Relaxed structures from a DFT study of Pt2Al3 (P-3m1)

They can include metastable forms and reference structures, such as a clean host or a free molecule. Learned potentials proposed many of the starting structures, and made any amorphous part.

A crystal (3 Al and 2 Pt atoms), relaxed in rev-vdW-DF2:
5
Lattice="4.2243 0 0 -2.1122 3.6584 0 0 0 5.227" pbc="T T T"
Al 0 0 0
Pt 0 2.439 0.877
Al 2.112 1.219 1.845
Al 0 2.439 3.382
Pt 2.112 1.219 4.35
